Relaxed structures from a DFT study of one K atom on free-standing pristine monolayer 1T-PtSe2

They can include metastable forms and reference structures, such as a clean host or a free molecule. Learned potentials proposed many of the starting structures, and made any amorphous part.

A slab (KPt16Se32, net moment 1 μB), relaxed in r2SCAN+rVV10:
49
Lattice="14.737 0 0 -7.3685 12.7626 0 0 0 17" pbc="T T F"
Se 4.611 2.662 5.948
Se 8.279 2.66 5.944
Se 2.766 5.855 5.948
Se 4.599 9.035 5.945
Se 0.917 2.659 5.974
Se 11.973 2.659 5.977
Se 6.44 5.847 5.957
Se -0.924 5.851 5.967
Se 10.133 5.852 5.952
Se -2.759 9.044 5.96
Se 0.914 9.045 5.961
Se 8.29 9.044 5.952
Se -4.607 12.231 5.966
Se -0.922 12.225 5.961
Se 2.762 12.233 5.968
Se 6.446 12.232 5.976
Pt -0.922 1.595 7.299
Pt 2.775 1.608 7.289
Pt 6.446 1.596 7.279
Pt 10.112 1.612 7.29
Pt 0.937 4.794 7.289
Pt 4.593 4.78 7.282
Pt 8.301 4.777 7.278
Pt 11.954 4.794 7.292
Pt -0.923 7.979 7.292
Pt 2.762 7.977 7.279
Pt 6.444 7.994 7.28
Pt 10.129 7.976 7.279
Pt 4.609 11.145 7.29
Pt -2.764 11.167 7.291
Pt 0.919 11.168 7.292
Pt 8.285 11.15 7.292
Se 0.925 0.523 8.627
Se 4.613 0.536 8.614
Se 8.278 0.537 8.615
Se 11.965 0.527 8.626
Se -0.926 3.732 8.625
Se 2.761 3.722 8.625
Se 6.448 3.725 8.598
Se 10.134 3.722 8.632
Se -2.772 6.921 8.616
Se 0.927 6.921 8.615
Se 4.606 6.914 8.598
Se 8.285 6.912 8.597
Se -4.605 10.094 8.615
Se -0.923 10.105 8.621
Se 2.761 10.094 8.614
Se 6.448 10.11 8.633
K 13.807 1.591 11.056

A slab (KPt16Se32, net moment 1 μB), relaxed in r2SCAN+rVV10:
49
Lattice="14.737 0 0 -7.3685 12.7626 0 0 0 17" pbc="T T F"
Se 6.481 5.889 5.943
Se 8.272 8.992 5.943
Se 0.907 2.667 5.985
Se 4.581 2.663 5.979
Se 8.265 2.667 5.983
Se 11.967 2.661 5.978
Se -0.926 5.855 5.978
Se 2.744 5.86 5.976
Se 10.075 5.883 5.954
Se 4.59 9.049 5.982
Se -2.782 9.058 5.983
Se 0.907 9.053 5.975
Se -0.934 12.238 5.974
Se 2.745 12.237 5.975
Se 6.429 12.243 5.976
Se -4.621 12.25 5.979
Pt 2.743 1.607 7.312
Pt 6.438 1.609 7.304
Pt 10.115 1.607 7.299
Pt 13.791 1.613 7.306
Pt 0.894 4.8 7.306
Pt 4.603 4.803 7.289
Pt 8.276 4.8 7.301
Pt 11.961 4.794 7.294
Pt -0.939 7.986 7.299
Pt 2.747 7.986 7.304
Pt 6.434 7.984 7.301
Pt 10.113 7.982 7.301
Pt -2.78 11.169 7.304
Pt 0.906 11.176 7.305
Pt 4.589 11.176 7.304
Pt 8.274 11.161 7.289
Se 4.599 0.536 8.628
Se 8.278 0.543 8.632
Se 11.954 0.544 8.627
Se 6.432 3.739 8.625
Se 10.119 3.736 8.624
Se -2.781 6.918 8.623
Se 0.9 6.925 8.627
Se 4.596 6.923 8.624
Se 8.275 6.922 8.626
Se -4.627 10.109 8.625
Se -0.936 10.109 8.632
Se 2.747 10.113 8.634
Se 6.434 10.107 8.624
Se 0.885 0.575 8.653
Se -0.904 3.713 8.664
Se 2.709 3.732 8.653
K 2.705 1.629 11.057

A slab (KPt16Se32, net moment 1 μB), relaxed in r2SCAN+rVV10:
49
Lattice="14.737 0 0 -7.3685 12.7626 0 0 0 17" pbc="T T F"
Se 0.946 2.679 5.948
Se 4.686 2.707 5.912
Se 8.28 2.708 5.912
Se 12.02 2.679 5.947
Se 6.483 5.818 5.911
Se -0.885 5.875 5.948
Se 2.797 5.874 5.949
Se 10.169 5.874 5.949
Se -2.725 9.061 5.948
Se 0.954 9.062 5.948
Se 4.637 9.072 5.947
Se 8.329 9.073 5.947
Se -4.576 12.245 5.947
Se 2.805 12.245 5.946
Se -0.885 12.251 5.949
Se 6.483 12.254 5.948
Pt -0.885 1.62 7.277
Pt 2.812 1.626 7.256
Pt 6.483 1.622 7.265
Pt 10.154 1.626 7.255
Pt -2.729 4.809 7.273
Pt 0.959 4.809 7.273
Pt 4.644 4.807 7.265
Pt 8.322 4.807 7.265
Pt -4.57 7.998 7.273
Pt -0.885 7.999 7.277
Pt 2.799 7.998 7.273
Pt 6.483 7.984 7.255
Pt -6.41 11.189 7.276
Pt -2.726 11.191 7.273
Pt 0.955 11.191 7.273
Pt 4.639 11.189 7.276
Se 0.935 0.541 8.621
Se 12.031 0.541 8.621
Se 4.644 0.562 8.59
Se 8.322 0.562 8.59
Se -0.885 3.746 8.601
Se 2.807 3.745 8.59
Se 6.483 3.745 8.591
Se 10.159 3.744 8.59
Se -2.73 6.935 8.603
Se 0.959 6.935 8.603
Se 4.646 6.929 8.59
Se 8.32 6.929 8.59
Se -4.57 10.126 8.601
Se -0.886 10.129 8.604
Se 2.799 10.127 8.6
Se 6.483 10.154 8.621
K 6.483 12.258 11.089
